Relaxed structures from a DFT study of an O vacancy near the interface of Hf0.5Zr0.5O2/SiO2 on Si(001)

They can include metastable forms and reference structures, such as a clean host or a free molecule. Learned potentials proposed many of the starting structures, and made any amorphous part.

A periodic cell (H8Hf34O259Si244Zr32, charge +2), relaxed in HSE06:
577
Lattice="10.8885 10.8885 0 -10.8885 10.8885 0 1.0861 -0.355 38.0228" pbc="T T T"
O -8.004 13.607 0.139
O -2.53 8.096 0.176
O 2.884 13.596 0.153
O -2.502 19.023 0.23
Si -1.368 9.228 0.259
Si -6.833 14.736 0.299
Si 4.065 14.714 0.303
Si -1.366 20.187 0.287
Si 1.622 1.731 0.435
Si 2.048 7.031 0.36
Si -6.744 9.397 0.443
Si 4.142 9.367 0.436
Si 2.049 17.953 0.401
Si -3.656 6.971 0.498
Si 1.643 12.586 0.466
Si -1.683 3.564 0.627
Si -3.355 12.688 0.605
Si 7.538 12.674 0.604
Si -3.597 17.878 0.604
Si -1.668 14.453 0.666
Si 0.287 8.119 1.553
Si -8.025 10.948 1.635
Si 2.875 10.915 1.65
Si 0.29 19.048 1.571
Si 3.056 5.453 1.728
Si -2.363 10.887 1.699
Si 8.52 10.908 1.747
Si -5.185 13.679 1.68
Si 5.702 13.655 1.681
Si 3.063 16.34 1.723
Si -2.553 5.381 1.802
Si -5.217 8.192 1.754
Si 5.671 8.196 1.78
Si 0.132 2.765 1.87
Si 0.147 13.634 1.887
Si -2.505 16.271 1.871
Si -1.072 6.781 3.004
Si -9.317 9.542 3.02
Si 1.56 9.513 3.013
Si -3.813 9.567 3.049
Si -6.585 12.273 2.994
Si 4.307 12.253 3.003
Si -1.038 17.693 3.038
Si 1.589 4.159 3.083
Si -6.51 6.796 3.131
Si 4.372 6.793 3.141
Si 7.071 9.574 3.076
Si 1.601 15.042 3.086
Si -1.068 1.298 3.215
Si -3.934 4.104 3.168
Si -1.075 12.16 3.199
Si -3.931 14.996 3.186
Si -7.938 8.187 4.396
Si -2.45 8.159 4.376
Si 2.943 8.18 4.402
Si -5.221 10.914 4.387
Si 5.666 10.914 4.411
Si -7.931 13.628 4.392
Si -2.507 13.583 4.447
Si 2.963 13.62 4.394
Si -2.446 19.053 4.394
Si -2.51 2.71 4.452
Si -5.215 5.464 4.545
Si 0.24 5.485 4.455
Si -10.598 10.838 4.513
Si 0.285 10.82 4.505
Si 0.265 16.374 4.467
Si -5.217 16.354 4.556
Si -1.128 4.09 5.787
Si 4.278 4.08 5.817
Si -3.801 6.833 5.81
Si 1.595 6.84 5.794
Si -6.566 9.543 5.766
Si -1.124 9.488 5.806
Si 4.314 9.538 5.775
Si -3.877 12.247 5.79
Si -9.251 12.262 5.802
Si 1.633 12.252 5.793
Si 7.014 12.255 5.798
Si -1.124 14.974 5.779
Si 4.284 14.967 5.814
Si -3.802 17.723 5.818
Si 1.612 17.735 5.8
Si -1.119 20.389 5.813
Si 0.241 2.727 7.144
Si 2.935 5.469 7.148
Si -5.196 8.19 7.144
Si -2.497 10.88 7.122
Si 8.393 10.887 7.128
Si -5.223 13.614 7.148
Si 0.242 13.611 7.138
Si -2.469 5.449 7.175
Si 0.233 8.154 7.177
Si 5.689 8.189 7.151
Si -7.904 10.904 7.167
Si 2.978 10.903 7.169
Si 5.666 13.618 7.154
Si -2.466 16.332 7.171
Si 2.946 16.358 7.15
Si 0.239 19.046 7.176
Si -1.145 1.363 8.488
Si -3.863 4.084 8.508
Si 1.585 4.114 8.502
Si -6.562 6.811 8.501
Si -1.12 6.806 8.547
Si 4.319 6.809 8.5
Si -9.288 9.531 8.506
Si -3.835 9.546 8.51
Si 1.596 9.528 8.507
Si 7.053 9.549 8.511
Si -1.147 12.248 8.481
Si -6.548 12.266 8.532
Si 4.339 12.267 8.532
Si -3.863 14.969 8.503
Si 1.587 15.001 8.495
Si -1.118 17.694 8.542
Si 2.977 2.782 9.845
Si 0.192 10.867 9.836
Si 11.084 10.868 9.837
Si 2.977 13.672 9.844
Si -2.516 2.709 9.864
Si -5.214 5.447 9.872
Si 0.233 5.441 9.895
Si 5.672 5.444 9.867
Si -7.91 8.181 9.865
Si -2.498 8.178 9.887
Si 2.975 8.18 9.866
Si 8.392 8.177 9.883
Si -5.169 10.911 9.877
Si 5.718 10.913 9.877
Si -2.517 13.594 9.859
Si 0.235 16.329 9.89
Si 1.585 1.379 11.081
Si 1.584 12.268 11.078
Si -1.182 4.087 11.204
Si -3.878 6.82 11.227
Si 1.607 6.822 11.225
Si 7.009 6.819 11.222
Si -6.511 9.535 11.204
Si 4.377 9.535 11.203
Si -1.181 14.974 11.197
Si 1.608 17.71 11.222
Si 4.338 4.106 11.277
Si -1.161 9.54 11.272
Si 9.729 9.539 11.27
Si -3.839 12.247 11.293
Si 7.049 12.249 11.293
Si 4.338 14.995 11.277
Si 0.193 2.654 12.437
Si -7.899 10.974 12.409
Si 2.989 10.974 12.406
Si 0.192 13.543 12.434
Si -2.529 5.468 12.579
Si 2.985 5.517 12.611
Si -5.187 8.183 12.639
Si 0.24 8.174 12.585
Si 5.701 8.181 12.636
Si -2.529 16.355 12.572
Si 2.985 16.406 12.61
Si 0.241 19.062 12.582
Si -2.538 10.851 12.703
Si 8.351 10.851 12.701
Si -5.191 13.619 12.662
Si 5.697 13.62 12.663
Si 1.547 4.046 13.709
Si -9.203 9.606 13.749
Si 1.687 9.607 13.747
Si 1.546 14.934 13.706
Si -1.141 6.821 13.938
Si -6.59 12.206 13.934
Si -1.085 12.216 13.93
Si 4.297 12.205 13.933
Si 9.803 12.215 13.931
Si -1.142 17.708 13.932
Si -3.859 4.131 14.025
Si -3.857 15.019 14.022
Si -6.62 6.927 14.053
Si 4.269 6.926 14.052
Si -3.869 9.483 14.156
Si 7.019 9.482 14.152
Si 2.635 2.521 15.066
Si 0.061 5.182 15.069
Si 2.634 13.409 15.064
Si 0.06 16.07 15.066
Si 0.579 0.189 15.163
Si -2.148 2.977 15.185
Si -7.593 8.781 15.224
Si 3.296 8.781 15.222
Si -5.774 10.406 15.237
Si 5.115 10.405 15.234
Si 0.579 11.078 15.161
Si -2.148 13.866 15.184
Si -5.018 5.774 15.316
Si 5.872 5.772 15.314
Si 8.251 7.85 15.463
Si -2.637 7.851 15.469
O 1.581 1.397 15.607
O 1.58 12.286 15.608
O -1.03 4.086 15.678
O -1.03 14.975 15.678
O -3.812 6.768 15.78
O 7.077 6.767 15.778
H 0.846 5.802 16.159
H 0.846 16.692 16.154
O 3.05 3.335 16.413
O 3.051 14.228 16.407
O -2.718 13.107 16.518
O 8.172 13.107 16.519
O 0.332 10.256 16.564
H -5.493 10.832 16.638
H 5.396 10.83 16.636
O 0.335 21.147 16.568
O 5.138 5.399 16.724
O 2.511 8.662 16.694
O 5.135 16.295 16.726
O 2.513 19.553 16.698
O -1.974 8.115 16.962
O -1.97 19.005 16.954
Si 1.301 9.37 17.53
Si 1.303 20.26 17.535
Si 2.584 14.288 17.948
O -4.416 14.442 17.947
O 6.475 14.45 17.941
Si 2.583 3.398 17.954
O -0.85 5.941 18.001
Si -3.024 13.623 18.013
Si 7.863 13.626 18.012
O -0.85 16.829 17.994
O 1.068 4.005 18.094
Si 5.308 4.654 18.131
O 1.068 14.895 18.088
Si 5.308 15.546 18.131
Si -1.091 7.531 18.196
O 0.348 8.264 18.229
Si -1.09 18.419 18.189
O 0.348 19.152 18.229
O -1.668 3.501 18.511
O -1.668 14.39 18.508
O 3.821 4.218 18.637
Si -0.39 4.519 18.637
O -8.24 12.809 18.581
O 2.648 12.809 18.57
O 3.821 15.106 18.636
Si -0.39 15.408 18.631
O -8.916 10.269 18.709
O 1.971 10.27 18.702
O -3.4 12.401 18.977
O 7.48 12.407 18.976
O -4.976 5.585 19.32
O 5.915 5.585 19.317
Si -8.84 11.663 19.523
Si 2.047 11.665 19.512
O -1.857 7.764 19.643
O -1.862 18.65 19.634
O 0.54 1.264 19.902
O 0.54 12.157 19.895
O -4.247 10.108 19.993
O 6.636 10.112 19.99
O -0.185 4.762 20.221
O -0.183 15.652 20.214
Si -3.37 11.46 20.269
Si 7.513 11.464 20.266
O -1.785 11.147 20.501
O 9.098 11.15 20.494
Si -4.549 5.218 20.833
Si -4.549 16.107 20.83
O -7.98 11.514 20.882
O 2.909 11.514 20.87
Si -0.517 1.039 21.071
O -3.097 4.596 21.141
Si -0.511 11.93 21.069
O -3.097 15.487 21.141
Si -1.702 8.012 21.236
Si -1.7 18.9 21.226
Hf -4.914 8.82 21.299
Hf 5.976 8.821 21.297
O -4.578 6.688 21.54
O 6.311 6.69 21.536
O -5.633 15.072 21.485
O 5.256 15.068 21.485
O -0.549 8.982 21.641
O 7.042 12.14 21.65
O -0.541 19.867 21.621
O 3.238 5.791 21.73
O -3.844 12.134 21.652
O 3.239 16.675 21.727
Zr -1.185 4.496 21.82
Zr -1.182 15.385 21.814
O -0.875 2.426 21.911
O -0.871 13.317 21.91
O -6.754 8.266 21.975
O 4.135 8.269 21.972
O -3.063 8.576 22.033
O 7.831 8.577 22.026
O -1.571 6.616 22.111
O -1.568 17.506 22.103
O 2.816 3.189 22.217
Si 3.868 4.395 22.247
O 1.538 7.723 22.2
O 2.812 14.076 22.207
Si 3.867 15.279 22.243
O 1.538 18.608 22.192
O 0.144 0.309 22.366
Si 3 7.214 22.431
O 0.164 11.205 22.36
Si 2.999 18.098 22.43
O -5.462 10.268 22.602
O 5.435 10.266 22.603
Hf -7.794 11.966 22.784
Hf 3.086 11.967 22.77
Zr 0.675 20.142 23.146
O 0.361 4.816 23.191
Zr 0.676 9.262 23.154
O 0.364 15.71 23.185
O -8.32 10.002 23.311
O 2.577 10.005 23.311
Zr -3.334 17.536 23.341
Zr -3.339 6.646 23.351
Hf -4.334 11.773 23.536
Hf 6.555 11.779 23.532
O -6.033 12.837 23.586
O 4.844 12.826 23.581
O 1.56 1.857 23.771
O 1.564 12.749 23.776
O 3.822 4.612 23.909
O -4.456 5.034 23.896
O 3.822 15.49 23.907
O -4.452 15.926 23.89
Hf -0.482 1.586 23.952
O -2.066 4.9 23.984
Hf -0.478 12.476 23.954
O -2.507 12.898 24.032
O 8.38 12.902 24.037
O -2.065 15.786 23.977
O 3.316 7.223 24.105
O -5.04 7.618 24.119
O 5.857 7.622 24.117
Zr -6.464 9.214 24.145
Zr 4.429 9.219 24.148
O 3.308 18.101 24.103
Hf 1.816 3.862 24.217
Hf 1.813 14.751 24.215
O 0.551 7.864 24.719
O 0.546 18.745 24.711
Zr -0.496 6.058 24.768
O -2.209 7.468 24.829
O -0.287 10.676 24.78
O 10.591 10.673 24.787
Zr -0.498 16.938 24.768
O -2.206 18.352 24.826
O -4.679 10.191 24.927
O 6.209 10.198 24.925
Hf 5.012 5.951 25.049
O 3.676 11.248 25.129
O -7.202 11.25 25.115
Zr -3.403 14.53 25.064
Zr 7.487 14.536 25.079
Hf 5.002 16.837 25.052
O 0.072 3.089 25.306
O 0.072 13.987 25.302
O 1.348 5.511 25.502
O 6.535 12.612 25.55
O 1.343 16.394 25.502
O -4.348 12.606 25.554
Zr -6.385 13.12 25.739
Zr 4.495 13.126 25.725
O 2.669 3.039 25.954
O 2.666 13.937 25.956
O -5.328 14.94 26.01
O 5.553 14.94 26.016
Hf 2.12 7.35 26.053
O -7.234 8.797 26.055
O 3.674 8.8 26.072
Hf 2.105 18.231 26.057
O -4.232 6.307 26.399
O 6.66 6.311 26.414
O 3.725 6.061 26.58
O -2.286 9.778 26.576
O 8.597 9.774 26.575
O 3.713 16.97 26.587
O -1.145 6.023 26.655
O -1.144 16.918 26.662
Hf -2.622 7.606 26.825
Hf 8.277 7.601 26.82
Hf -0.378 10.477 26.818
Hf 10.505 10.469 26.811
Zr -4.072 10.679 26.78
Zr 6.815 10.688 26.775
O 1.425 0.797 26.917
O 1.241 9.153 26.926
Zr -7.881 10.504 26.935
Zr 2.998 10.512 26.938
O 1.428 11.705 26.932
O 1.228 20.03 26.925
O -2.939 3.776 26.992
O -2.94 14.669 26.975
O -0.986 12.387 27.118
O 9.902 12.372 27.139
Hf 0.89 2.736 27.188
Hf 0.891 13.646 27.196
O -6.225 11.835 27.393
O 4.67 11.848 27.388
O -4.404 8.858 27.613
O 6.489 8.86 27.622
Zr -4.426 15.829 27.955
Zr 6.457 15.852 27.961
O 1.865 6.902 28.106
O -0.958 7.935 28.103
O 1.797 17.755 28.121
O -0.956 18.832 28.101
O -3.667 12.062 28.236
O 7.238 12.056 28.228
O -0.529 3.938 28.268
O -0.545 14.849 28.273
O 2.198 3.786 28.394
Hf -2.055 13.427 28.437
O 2.196 14.691 28.398
Zr 3.316 5.492 28.547
Hf 8.839 13.427 28.458
O -2.904 6.201 28.614
O -6.023 14.599 28.556
O 4.855 14.626 28.562
Zr 3.322 16.39 28.565
O -2.888 17.077 28.635
Hf -0.975 5.884 28.799
Hf -0.961 16.798 28.814
O -5.73 6.457 28.921
O 5.147 6.458 28.929
O -8.099 9.673 28.89
O 2.751 9.721 28.936
O -0.303 10.349 28.921
Zr 0.785 8.528 29.03
O 10.598 10.333 28.952
Zr 0.814 19.436 29.018
Zr 5.557 12.807 29.229
Zr -5.339 12.778 29.269
O 0.879 1.851 29.426
Hf -5.16 8.395 29.438
Hf 5.694 8.389 29.404
O 0.863 12.793 29.454
O 7.241 14.337 29.49
O -3.625 14.378 29.483
O -5.553 10.503 29.721
O 5.345 10.515 29.686
O 3.68 12.432 29.948
O -7.216 12.389 29.966
O 0.145 6.938 30.192
Hf 2.308 2.955 30.251
O -1.682 12.775 30.332
Hf 2.306 13.89 30.277
O 0.043 17.964 30.283
O 9.239 12.771 30.357
O 2.84 5.124 30.46
O -3.559 8.29 30.454
O 7.267 8.288 30.506
O 2.822 16.038 30.461
Hf -7.381 10.356 30.582
Hf 3.545 10.432 30.558
Zr -0.061 11.394 30.634
Zr 10.835 11.38 30.642
O -1.456 4.665 30.806
O -1.321 15.539 30.887
O 1.089 20.276 30.934
O -6.5 8.504 30.98
O 4.394 8.556 30.988
O 0.87 9.364 30.954
O 5.824 13.338 31.327
O -5.097 13.458 31.334
Zr -2.986 14.124 31.458
Zr 7.856 14.077 31.488
O 1.91 0.871 31.718
O 0.924 3.673 31.657
O 1.91 11.766 31.678
O 1.081 14.576 31.807
Si -0.437 4.482 32.016
Si -3.218 8.459 32.014
O 3.427 3.429 32.135
Si 7.331 8.374 32.087
O 3.528 14.28 32.124
Si -0.28 15.397 32.103
O -3.838 4.904 32.178
Hf 0.205 7.887 32.19
O 9.695 10.726 32.212
O -3.76 15.841 32.229
Hf 0.548 18.754 32.198
O 2.407 7.17 32.339
O -1.762 7.887 32.263
O -1.054 10.986 32.342
O 2.45 18.152 32.386
Zr 2.272 5.143 32.464
O -3.473 9.98 32.465
O 8.466 7.317 32.615
O 7.25 9.856 32.625
Si 4.819 13.458 32.601
Si -6.118 13.557 32.606
Zr 2.587 16.067 32.581
O 0.237 5.796 32.687
O 7.789 12.499 32.692
O -3.084 12.625 32.705
O 0.381 16.75 32.69
O -4.408 7.607 32.833
O -7.658 9.865 32.802
O 3.104 9.861 32.785
O 6.109 7.415 32.858
O 4.211 11.985 32.944
Hf -6.698 8.019 33.042
Hf 3.96 8.11 33.007
Si 8.338 11.038 33.032
Si -2.5 11.164 33.035
O -6.662 12.07 32.982
O 4.742 16.852 33.015
Si 7.327 6.207 33.149
Si -8.145 11.389 33.091
Si 2.681 11.405 33.072
O -1.169 3.561 33.155
Si -4.5 5.939 33.184
O -1.053 14.555 33.273
O 5.437 14.15 33.935
O -5.526 14.295 33.925
O 0.149 19.634 33.921
O 0.319 8.719 33.976
O 1.922 0.777 34.418
O 2.709 5.243 34.372
O 1.906 11.659 34.419
O 2.501 16.168 34.517
O -3.671 5.876 34.579
O 8.327 10.926 34.657
O -2.603 11.035 34.654
O -3.364 16.742 34.676
Si -0.901 3.42 34.822
O 3.581 7.594 34.858
Si -0.804 14.347 34.916
O 3.59 18.543 34.889
O 0.644 2.902 35.13
O 0.698 13.752 35.234
O -1.549 7.43 35.311
O 8.815 13.362 35.341
O 3.485 2.552 35.423
O -1.255 4.889 35.362
Si -0.054 8.097 35.415
O 3.526 13.364 35.425
O -2.054 13.467 35.389
Si 1.969 1.955 35.548
Si 2.582 6.44 35.47
Si 5.148 13.632 35.479
Si -5.783 13.746 35.457
O -1.013 15.818 35.542
Si 2.572 17.43 35.533
O -1.496 18.377 35.475
Si -0.059 19.132 35.452
Si -2.376 6.062 35.565
O 1.052 6.931 35.631
O 6.24 12.41 35.587
O -4.659 12.55 35.56
Si 2.001 12.794 35.589
Si 7.851 12.097 35.674
Si -3.056 12.212 35.67
O 1.107 18.065 35.722
Si -2.16 16.947 35.759
O 0.04 9.133 36.677
O 5.481 14.642 36.707
O -5.455 14.728 36.712
O -0.01 20.187 36.706
O 2.932 5.9 36.95
O 1.879 1.277 37.008
O 1.93 12.081 37.03
O 2.913 16.837 36.994
O -3.002 6.016 37.052
H 5.874 9.59 37.249
O -2.742 11.739 37.165
O 8.187 11.665 37.173
O -2.902 16.851 37.176
H -0.132 3.615 37.306
H -5.016 9.614 37.251
H -0.09 14.51 37.361
O -6.742 7.911 37.983
O 4.148 7.884 37.959
